Relaxed structures from a DFT study of Sb on Ga's site at the I2 stacking fault on (0001) in GaN (P63mc)

They can include metastable forms and reference structures, such as a clean host or a free molecule. Learned potentials proposed many of the starting structures, and made any amorphous part.

A guest at one site (Ga119N120Sb), relaxed in r2SCAN:
240
Lattice="9.551 -5.5143 0 0 11.0286 0 -1.5918 -0.9191 25.9299" pbc="T T T"
Ga 6.372 -0.004 -0.002
Ga 3.18 5.51 -0.002
Sb 0 10.993 0.056
N 4.782 -2.758 1.948
N 3.181 -0.005 1.948
N 6.368 0.003 1.95
N 4.77 2.756 1.948
N 7.955 2.77 1.947
N 0 5.525 1.948
N 3.183 5.518 1.95
N 6.371 5.509 1.947
N 1.597 8.285 1.947
N 7.967 -2.752 1.951
N 1.584 2.762 1.951
N 0 0.017 2.407
Ga 6.375 -3.678 2.598
Ga 4.78 -0.919 2.597
Ga 7.959 -0.91 2.598
Ga 3.177 1.836 2.598
Ga 6.364 1.84 2.596
Ga 1.592 4.605 2.598
Ga 4.771 4.595 2.597
Ga 0 7.366 2.595
Ga 3.188 7.354 2.596
Ga 1.624 -0.931 2.688
Ga 0 1.888 2.694
Ga 7.928 4.583 2.688
N 4.782 -0.917 4.547
N 7.957 -0.909 4.548
N 6.364 1.837 4.547
N 1.594 4.606 4.548
N 4.77 4.597 4.547
N 0 7.36 4.55
N 3.188 7.352 4.547
N 6.37 -3.674 4.552
N 1.634 -0.94 4.625
N 3.181 1.84 4.552
N 0 1.895 4.631
N 7.917 4.575 4.625
Ga 0 0.006 5.149
Ga 4.776 -2.754 5.19
Ga 7.946 -2.737 5.221
Ga 3.203 0.006 5.219
Ga 6.367 0.004 5.191
Ga 7.952 2.743 5.218
Ga 1.605 2.777 5.221
Ga 4.776 2.76 5.19
Ga 0 5.519 5.19
Ga 3.184 5.518 5.191
Ga 6.349 5.52 5.219
Ga 1.599 8.258 5.218
N 4.773 -2.753 7.142
N 0 0.003 7.129
N 6.367 0.003 7.143
N 4.778 2.761 7.142
N 0 5.515 7.142
N 3.184 5.517 7.143
N 7.949 -2.749 7.164
N 3.193 0.008 7.162
N 7.96 2.749 7.162
N 1.602 2.766 7.164
N 6.358 5.523 7.162
N 1.592 8.264 7.162
Ga 6.361 -3.67 7.795
Ga 1.588 -0.914 7.773
Ga 4.779 -0.918 7.789
Ga 7.959 -0.912 7.79
Ga 0 1.837 7.774
Ga 3.19 1.844 7.795
Ga 6.365 1.839 7.789
Ga 1.593 4.603 7.79
Ga 4.772 4.597 7.789
Ga 7.963 4.6 7.774
Ga 0 7.349 7.794
Ga 3.187 7.353 7.789
N 6.366 -3.674 9.742
N 1.592 -0.917 9.729
N 4.778 -0.919 9.738
N 7.96 -0.914 9.738
N 0 1.84 9.729
N 3.186 1.841 9.741
N 6.365 1.839 9.738
N 1.592 4.6 9.738
N 4.774 4.595 9.738
N 7.959 4.597 9.729
N 0 7.353 9.741
N 3.186 7.354 9.738
Ga 4.776 -2.756 10.375
Ga 7.961 -2.755 10.367
Ga 0 0.002 10.364
Ga 3.183 0 10.367
Ga 6.368 0.002 10.373
Ga 1.59 2.759 10.367
Ga 4.776 2.759 10.375
Ga 7.959 2.761 10.367
Ga 0 5.517 10.375
Ga 3.184 5.516 10.373
Ga 6.369 5.514 10.368
Ga 1.593 8.275 10.367
N 4.775 -2.756 12.325
N 7.96 -2.757 12.32
N 0 0.001 12.318
N 3.184 0 12.32
N 6.368 0.001 12.324
N 1.592 2.758 12.32
N 4.776 2.758 12.325
N 7.959 2.759 12.321
N 0 5.515 12.325
N 3.184 5.516 12.324
N 6.368 5.514 12.321
N 1.592 8.273 12.32
Ga 7.96 -4.595 12.956
Ga 3.183 -1.837 12.958
Ga 6.368 -1.838 12.958
Ga 1.591 0.919 12.956
Ga 4.775 0.919 12.958
Ga 7.959 0.921 12.959
Ga 0 3.676 12.958
Ga 3.183 3.677 12.958
Ga 6.368 3.677 12.96
Ga 1.592 6.435 12.958
Ga 4.777 6.433 12.959
Ga 0 9.192 12.956
N 7.96 -4.596 14.909
N 3.183 -1.838 14.909
N 6.368 -1.839 14.909
N 1.591 0.919 14.908
N 4.776 0.918 14.909
N 7.959 0.919 14.911
N 0 3.675 14.909
N 3.184 3.676 14.909
N 6.368 3.676 14.911
N 1.592 6.434 14.909
N 4.776 6.433 14.91
N 0 9.191 14.909
Ga 6.368 -3.677 15.548
Ga 1.592 -0.919 15.547
Ga 4.776 -0.92 15.546
Ga 7.96 -0.92 15.545
Ga 0 1.838 15.547
Ga 3.184 1.838 15.545
Ga 6.367 1.838 15.548
Ga 1.591 4.595 15.546
Ga 4.775 4.594 15.548
Ga 7.96 4.595 15.549
Ga 0.001 7.353 15.548
Ga 3.184 7.352 15.545
N 6.368 -3.677 17.498
N 1.593 -0.921 17.498
N 4.776 -0.921 17.495
N 7.959 -0.922 17.493
N -0.001 1.838 17.497
N 3.184 1.837 17.492
N 6.366 1.836 17.498
N 1.591 4.594 17.495
N 4.775 4.593 17.498
N 7.959 4.594 17.5
N 0.001 7.351 17.498
N 3.183 7.352 17.493
Ga 7.96 -4.596 18.135
Ga 3.186 -1.841 18.131
Ga 6.368 -1.837 18.133
Ga 1.594 0.92 18.128
Ga 4.773 0.916 18.131
Ga 7.959 0.915 18.127
Ga 0 3.677 18.132
Ga 3.181 3.673 18.131
Ga 6.367 3.674 18.133
Ga 1.595 6.431 18.131
Ga 4.774 6.434 18.128
Ga 0.001 9.189 18.134
N 7.959 -4.595 20.088
N 3.189 -1.843 20.08
N 6.368 -1.836 20.082
N 1.596 0.921 20.075
N 4.77 0.913 20.08
N 7.959 0.91 20.073
N 0 3.678 20.082
N 3.178 3.671 20.08
N 6.364 3.672 20.087
N 1.597 6.428 20.08
N 4.771 6.436 20.075
N 0.003 9.187 20.087
Ga 6.359 -3.673 20.712
Ga 1.604 -0.915 20.706
Ga 4.776 -0.922 20.726
Ga 7.959 -0.923 20.726
Ga 0.009 1.841 20.712
Ga 3.185 1.837 20.726
Ga 6.367 1.823 20.706
Ga 1.592 4.592 20.726
Ga 4.764 4.599 20.705
Ga 7.959 4.592 20.715
Ga 0.001 7.338 20.706
Ga 3.183 7.351 20.725
N 1.614 -0.909 22.65
N 4.754 4.606 22.65
N 6.353 -3.671 22.66
N 4.777 -0.923 22.677
N 7.959 -0.925 22.68
N 0.015 1.843 22.66
N 3.187 1.837 22.68
N 6.367 1.812 22.651
N 1.591 4.591 22.677
N 7.959 4.589 22.677
N 0 7.326 22.651
N 3.181 7.352 22.68
Ga 6.332 3.655 23.238
Ga 0.036 9.169 23.238
Ga 7.959 -4.572 23.255
Ga 3.188 -1.84 23.32
Ga 6.367 -1.839 23.321
Ga 1.594 0.917 23.316
Ga 4.774 0.913 23.32
Ga 7.959 0.915 23.314
Ga 0.001 3.676 23.321
Ga 3.18 3.674 23.32
Ga 1.593 6.427 23.32
Ga 4.773 6.432 23.316
N 7.959 -4.471 25.19
N 6.209 3.592 25.157
N 0.158 9.107 25.157
N 3.213 -1.849 25.275
N 6.367 -1.821 25.276
N 1.585 0.913 25.277
N 4.757 0.898 25.275
N 7.959 0.928 25.275
N 0 3.693 25.277
N 3.154 3.665 25.275
N 1.611 6.412 25.275
N 4.782 6.427 25.276
Ga 6.352 -3.645 25.926
Ga 1.64 -0.926 25.92
Ga 3.179 1.833 25.923
Ga 6.339 1.806 25.919
Ga 0.016 1.87 25.926
Ga -1.592 4.601 25.924
Ga 4.728 4.588 25.92
Ga 0.028 7.32 25.919
Ga 3.188 7.348 25.923

A guest at one site (Ga119N120Sb), relaxed in r2SCAN:
240
Lattice="9.551 -5.5143 0 0 11.0286 0 -1.5918 -0.9191 25.9299" pbc="T T T"
Ga 6.372 0.033 0.001
Ga 7.971 2.75 0.012
Ga 3.215 5.502 0.001
Ga 6.367 5.528 0.012
Sb 0.172 0.099 0.06
N 4.77 -2.764 1.949
N 7.951 -2.759 1.947
N 3.162 -0.019 1.946
N 1.564 2.748 1.946
N -0.009 5.513 1.949
N 1.586 8.265 1.947
N 6.354 -0.004 1.954
N 4.757 2.746 1.952
N 7.941 2.748 1.963
N 3.173 5.505 1.954
N 6.35 5.503 1.963
N -0.069 -0.039 2.28
Ga 6.36 -3.682 2.601
Ga 4.764 -0.927 2.594
Ga 7.949 -0.918 2.597
Ga 3.16 1.824 2.587
Ga 6.347 1.825 2.602
Ga 1.579 4.59 2.594
Ga 4.754 4.584 2.602
Ga -0.009 7.35 2.601
Ga 3.179 7.343 2.596
Ga 1.595 -0.946 2.665
Ga -0.022 1.854 2.665
Ga 7.886 4.553 2.692
N 4.765 -0.927 4.547
N 7.946 -0.923 4.548
N 3.167 1.829 4.545
N 1.579 4.59 4.547
N 3.173 7.343 4.548
N 6.356 -3.684 4.554
N 1.6 -0.94 4.601
N 6.35 1.826 4.552
N -0.014 1.856 4.602
N 4.756 4.586 4.552
N 7.906 4.565 4.629
N -0.013 7.347 4.554
Ga 4.763 -2.763 5.191
Ga 7.938 -2.755 5.211
Ga -0.021 -0.012 5.178
Ga 3.182 -0.004 5.207
Ga 6.353 -0.009 5.191
Ga 4.76 2.748 5.191
Ga 7.939 2.73 5.221
Ga 1.587 2.758 5.207
Ga -0.012 5.506 5.191
Ga 3.169 5.507 5.191
Ga 6.334 5.511 5.221
Ga 1.584 8.252 5.211
N 4.764 -2.762 7.143
N -0.011 -0.007 7.141
N 6.357 -0.007 7.143
N 4.766 2.752 7.143
N -0.01 5.506 7.143
N 3.172 5.509 7.143
N 7.943 -2.76 7.156
N 3.178 -0.002 7.154
N 7.949 2.741 7.164
N 1.587 2.754 7.154
N 6.348 5.514 7.164
N 1.582 8.259 7.156
Ga 6.353 -3.678 7.794
Ga 1.58 -0.924 7.779
Ga 4.767 -0.926 7.787
Ga 7.949 -0.922 7.787
Ga -0.01 1.83 7.779
Ga 3.177 1.834 7.79
Ga 6.353 1.829 7.79
Ga 1.582 4.591 7.787
Ga 4.761 4.588 7.79
Ga 7.949 4.589 7.781
Ga -0.008 7.341 7.794
Ga 3.176 7.345 7.787
N 6.36 -3.678 9.741
N 1.586 -0.923 9.732
N 4.77 -0.924 9.736
N 7.953 -0.921 9.736
N -0.006 1.835 9.732
N 3.178 1.835 9.738
N 6.358 1.833 9.738
N 1.585 4.593 9.736
N 4.767 4.59 9.738
N 7.952 4.591 9.733
N -0.005 7.347 9.741
N 3.179 7.348 9.736
Ga 4.769 -2.76 10.374
Ga 7.954 -2.76 10.37
Ga -0.006 -0.004 10.368
Ga 3.177 -0.004 10.369
Ga 6.361 -0.004 10.373
Ga 1.585 2.754 10.369
Ga 4.769 2.753 10.375
Ga 7.952 2.754 10.37
Ga -0.006 5.511 10.374
Ga 3.177 5.511 10.373
Ga 6.361 5.51 10.37
Ga 1.587 8.269 10.37
N 4.773 -2.758 12.324
N 7.958 -2.759 12.322
N -0.002 -0.001 12.321
N 3.182 -0.001 12.321
N 6.365 -0.002 12.324
N 1.59 2.756 12.321
N 4.774 2.756 12.324
N 7.957 2.756 12.322
N -0.002 5.513 12.324
N 3.181 5.513 12.324
N 6.365 5.513 12.322
N 1.59 8.271 12.322
Ga 7.958 -4.597 12.959
Ga 3.182 -1.838 12.96
Ga 6.366 -1.84 12.96
Ga 1.59 0.918 12.959
Ga 4.774 0.918 12.96
Ga 7.957 0.919 12.961
Ga -0.001 3.675 12.96
Ga 3.182 3.675 12.96
Ga 6.366 3.676 12.961
Ga 1.59 6.433 12.96
Ga 4.774 6.432 12.961
Ga -0.002 9.19 12.959
N 7.961 -4.594 14.911
N 3.186 -1.836 14.91
N 6.369 -1.837 14.911
N 1.594 0.92 14.911
N 4.778 0.921 14.91
N 7.961 0.921 14.911
N 0.003 3.677 14.91
N 3.186 3.678 14.91
N 6.37 3.678 14.912
N 1.593 6.435 14.911
N 4.778 6.434 14.911
N 0.002 9.192 14.911
Ga 1.594 -0.918 15.55
Ga 4.778 -0.916 15.549
Ga 7.962 -0.918 15.547
Ga 0.002 1.84 15.55
Ga 3.187 1.84 15.55
Ga 1.595 4.596 15.549
Ga 3.186 7.354 15.547
Ga 6.37 -3.675 15.551
Ga 6.369 1.84 15.551
Ga 4.778 4.596 15.551
Ga 7.962 4.597 15.552
Ga 0.002 7.354 15.551
N 6.372 -3.672 17.501
N 1.599 -0.917 17.499
N 4.782 -0.912 17.497
N 7.966 -0.916 17.494
N 0.006 1.843 17.499
N 3.193 1.843 17.498
N 6.372 1.843 17.501
N 1.601 4.597 17.497
N 4.782 4.597 17.501
N 7.965 4.599 17.503
N 0.006 7.355 17.501
N 3.19 7.356 17.494
Ga 7.966 -4.59 18.137
Ga 3.194 -1.836 18.133
Ga 6.374 -1.83 18.132
Ga 1.602 0.925 18.129
Ga 4.782 0.924 18.14
Ga 7.962 0.921 18.133
Ga 0.007 3.684 18.133
Ga 3.191 3.679 18.14
Ga 6.374 3.68 18.141
Ga 1.602 6.435 18.132
Ga 4.778 6.435 18.133
Ga 0.007 9.194 18.137
N 7.968 -4.585 20.089
N 3.202 -1.836 20.081
N 6.376 -1.824 20.079
N 1.609 0.929 20.074
N 4.786 0.928 20.092
N 7.961 0.919 20.08
N 0.011 3.691 20.081
N 3.196 3.681 20.092
N 6.379 3.683 20.095
N 1.608 6.434 20.079
N 4.777 6.434 20.08
N 0.014 9.193 20.089
Ga 6.361 -3.661 20.702
Ga 1.615 -0.908 20.706
Ga 4.786 -0.91 20.73
Ga 7.968 -0.915 20.729
Ga 3.195 1.845 20.732
Ga 6.379 1.843 20.731
Ga 0.021 1.852 20.706
Ga 1.605 4.6 20.73
Ga 4.785 4.603 20.731
Ga 7.974 4.604 20.723
Ga 0.01 7.339 20.702
Ga 3.191 7.358 20.729
N 6.343 -3.65 22.639
N 1.628 -0.902 22.648
N 0.033 1.86 22.648
N 0.011 7.318 22.639
N 4.788 -0.902 22.681
N 7.97 -0.918 22.683
N 3.198 1.846 22.685
N 6.384 1.85 22.688
N 1.613 4.597 22.681
N 4.794 4.604 22.688
N 7.991 4.613 22.687
N 3.19 7.361 22.683
Ga 7.96 -4.529 23.232
Ga 0.058 9.158 23.232
Ga 3.201 -1.828 23.323
Ga 6.374 -1.826 23.324
Ga 1.601 0.924 23.313
Ga 4.787 0.932 23.328
Ga 7.973 0.92 23.322
Ga 0.017 3.686 23.323
Ga 3.2 3.68 23.328
Ga 6.392 3.69 23.305
Ga 1.606 6.432 23.324
Ga 4.783 6.444 23.322
N 7.91 -4.327 25.129
N 0.209 9.014 25.128
N 3.226 -1.831 25.279
N 6.354 -1.776 25.277
N 1.587 0.916 25.273
N 4.782 0.946 25.284
N 7.969 0.923 25.281
N 0.027 3.71 25.279
N 3.211 3.668 25.284
N 6.389 3.689 25.283
N 1.639 6.391 25.277
N 4.783 6.44 25.281
Ga 3.191 -3.671 25.922
Ga 6.329 -3.599 25.917
Ga 1.629 -0.937 25.911
Ga 3.183 1.837 25.926
Ga 0.003 1.879 25.911
Ga -1.584 4.599 25.922
Ga 0.048 7.281 25.916

A guest at one site (Ga119N120Sb), relaxed in r2SCAN:
240
Lattice="9.551 -5.5143 0 0 11.0286 0 -1.5918 -0.9191 25.9299" pbc="T T T"
Ga 4.781 -2.76 0
Ga 6.367 0 -0.001
Ga 4.771 2.754 0
Ga 0 5.52 0
Ga 3.184 5.514 -0.001
Sb 0 0 0.091
N 4.783 -2.761 1.95
N 7.971 -2.758 1.948
N 3.177 -0.009 1.948
N 6.368 0 1.946
N 1.581 2.756 1.948
N 4.768 2.753 1.95
N 7.955 2.768 1.948
N 0 5.523 1.95
N 3.184 5.514 1.946
N 6.374 5.505 1.948
N 1.596 8.282 1.948
Ga 6.378 -3.682 2.606
Ga 4.78 -0.922 2.602
Ga 7.959 -0.914 2.602
Ga 3.173 1.832 2.606
Ga 6.363 1.836 2.602
Ga 1.592 4.6 2.602
Ga 4.771 4.593 2.602
Ga 0 7.365 2.606
Ga 3.188 7.35 2.602
Ga 1.634 -0.943 2.716
N 0 0 2.685
Ga 0 1.886 2.716
Ga 7.918 4.571 2.716
N 4.79 -0.921 4.549
N 7.955 -0.906 4.549
N 6.358 1.827 4.549
N 1.597 4.609 4.549
N 4.762 4.593 4.549
N 3.193 7.342 4.549
N 6.372 -3.679 4.556
N 3.18 1.836 4.556
N 0 7.357 4.556
N 1.679 -0.969 4.653
N 0 1.938 4.653
N 7.873 4.545 4.653
Ga 0 0 5.039
Ga 4.776 -2.757 5.194
Ga 7.942 -2.731 5.234
Ga 3.215 0.002 5.234
Ga 6.368 0 5.198
Ga 7.945 2.73 5.234
Ga 1.609 2.783 5.234
Ga 4.775 2.757 5.194
Ga 0 5.515 5.194
Ga 3.184 5.514 5.198
Ga 6.337 5.516 5.234
Ga 1.606 8.244 5.234
N 4.772 -2.755 7.146
N 0 0 7.091
N 6.368 0 7.149
N 4.78 2.76 7.146
N 0 5.51 7.146
N 3.184 5.514 7.149
N 7.944 -2.749 7.174
N 3.199 0.009 7.174
N 7.96 2.74 7.174
N 1.607 2.766 7.174
N 6.353 5.523 7.174
N 1.592 8.254 7.174
Ga 6.359 -3.671 7.802
Ga 1.578 -0.911 7.757
Ga 4.78 -0.921 7.797
Ga 7.959 -0.914 7.797
Ga 0 1.822 7.757
Ga 3.192 1.843 7.802
Ga 6.364 1.836 7.797
Ga 1.592 4.6 7.797
Ga 4.772 4.593 7.797
Ga 7.973 4.603 7.757
Ga 0 7.343 7.802
Ga 3.188 7.35 7.797
N 6.365 -3.675 9.749
N 1.591 -0.918 9.723
N 4.779 -0.922 9.745
N 7.96 -0.915 9.745
N 0 1.837 9.723
N 3.187 1.84 9.749
N 6.364 1.837 9.745
N 1.591 4.6 9.745
N 4.773 4.593 9.745
N 7.961 4.596 9.723
N 0 7.35 9.749
N 3.188 7.351 9.745
Ga 4.777 -2.758 10.381
Ga 7.964 -2.759 10.366
Ga 0 0 10.359
Ga 3.18 -0.003 10.366
Ga 6.368 0 10.378
Ga 1.588 2.756 10.366
Ga 4.775 2.757 10.381
Ga 7.958 2.762 10.366
Ga 0 5.516 10.381
Ga 3.184 5.515 10.378
Ga 6.371 5.511 10.366
Ga 1.593 8.276 10.366
N 4.776 -2.757 12.331
N 7.961 -2.757 12.322
N 0 0 12.317
N 3.183 -0.001 12.322
N 6.368 0 12.33
N 1.59 2.757 12.322
N 4.776 2.757 12.332
N 7.959 2.759 12.323
N 0 5.515 12.331
N 3.184 5.515 12.33
N 6.369 5.513 12.323
N 1.592 8.273 12.322
Ga 7.961 -4.596 12.956
Ga 3.183 -1.837 12.959
Ga 6.37 -1.839 12.96
Ga 1.591 0.918 12.955
Ga 4.774 0.918 12.96
Ga 7.959 0.922 12.961
Ga 0 3.675 12.959
Ga 3.181 3.675 12.96
Ga 6.368 3.677 12.961
Ga 1.592 6.436 12.96
Ga 4.778 6.432 12.961
Ga 0 9.192 12.956
N 7.96 -4.596 14.911
N 3.184 -1.838 14.912
N 6.368 -1.839 14.913
N 1.591 0.919 14.91
N 4.775 0.918 14.913
N 7.959 0.92 14.914
N 0 3.676 14.912
N 3.183 3.676 14.913
N 6.368 3.676 14.915
N 1.592 6.434 14.913
N 4.777 6.433 14.914
N 0 9.191 14.911
Ga 6.369 -3.676 15.548
Ga 1.592 -0.919 15.547
Ga 4.776 -0.92 15.547
Ga 7.96 -0.919 15.547
Ga 0 1.838 15.547
Ga 3.183 1.838 15.546
Ga 6.366 1.838 15.549
Ga 1.592 4.596 15.547
Ga 4.775 4.594 15.549
Ga 7.96 4.596 15.549
Ga 0 7.353 15.548
Ga 3.184 7.353 15.547
N 6.367 -3.675 17.5
N 1.593 -0.919 17.5
N 4.776 -0.919 17.498
N 7.959 -0.92 17.497
N 0 1.839 17.5
N 3.184 1.838 17.496
N 6.366 1.837 17.501
N 1.592 4.596 17.498
N 4.774 4.595 17.501
N 7.959 4.595 17.502
N 0.001 7.352 17.5
N 3.183 7.353 17.497
Ga 7.96 -4.593 18.132
Ga 3.186 -1.839 18.132
Ga 6.368 -1.835 18.132
Ga 1.594 0.92 18.128
Ga 4.773 0.918 18.132
Ga 7.959 0.917 18.128
Ga 0 3.679 18.132
Ga 3.181 3.675 18.132
Ga 6.366 3.675 18.132
Ga 1.594 6.432 18.132
Ga 4.774 6.435 18.128
Ga 0.002 9.19 18.132
N 7.959 -4.59 20.086
N 3.189 -1.841 20.084
N 6.367 -1.833 20.084
N 1.597 0.922 20.078
N 4.771 0.916 20.084
N 7.959 0.914 20.078
N 0 3.682 20.084
N 3.179 3.674 20.084
N 6.363 3.674 20.086
N 1.597 6.431 20.084
N 4.771 6.436 20.078
N 0.005 9.188 20.086
Ga 6.358 -3.67 20.708
Ga 1.602 -0.914 20.708
Ga 4.776 -0.919 20.727
Ga 7.959 -0.92 20.726
Ga 0.009 1.844 20.708
Ga 3.185 1.839 20.726
Ga 6.367 1.827 20.708
Ga 1.592 4.595 20.727
Ga 4.766 4.6 20.708
Ga 7.959 4.595 20.702
Ga 0.001 7.341 20.708
Ga 3.183 7.353 20.726
N 6.351 -3.667 22.657
N 1.608 -0.91 22.657
N 4.776 -0.919 22.681
N 7.959 -0.921 22.681
N 0.016 1.847 22.657
N 3.186 1.839 22.681
N 6.367 1.82 22.657
N 1.592 4.595 22.681
N 4.759 4.605 22.657
N 7.959 4.595 22.661
N 0 7.334 22.657
N 3.182 7.354 22.681
Ga 7.959 -4.57 23.237
Ga 6.346 3.664 23.237
Ga 0.022 9.178 23.237
Ga 3.186 -1.838 23.32
Ga 6.366 -1.836 23.32
Ga 1.593 0.92 23.317
Ga 4.774 0.917 23.32
Ga 7.959 0.918 23.317
Ga 0.001 3.679 23.32
Ga 3.181 3.676 23.32
Ga 1.594 6.431 23.32
Ga 4.774 6.434 23.317
N 7.959 -4.5 25.17
N 6.285 3.628 25.17
N 0.083 9.143 25.17
N 3.196 -1.844 25.276
N 6.367 -1.824 25.276
N 1.585 0.915 25.276
N 4.764 0.911 25.276
N 7.959 0.927 25.276
N 0.001 3.69 25.276
N 3.171 3.67 25.276
N 1.603 6.426 25.276
N 4.783 6.429 25.276
Ga 6.354 -3.648 25.927
Ga 1.623 -0.922 25.927
Ga 6.349 1.812 25.927
Ga 0.013 1.867 25.927
Ga 4.744 4.592 25.927
Ga 0.018 7.327 25.927
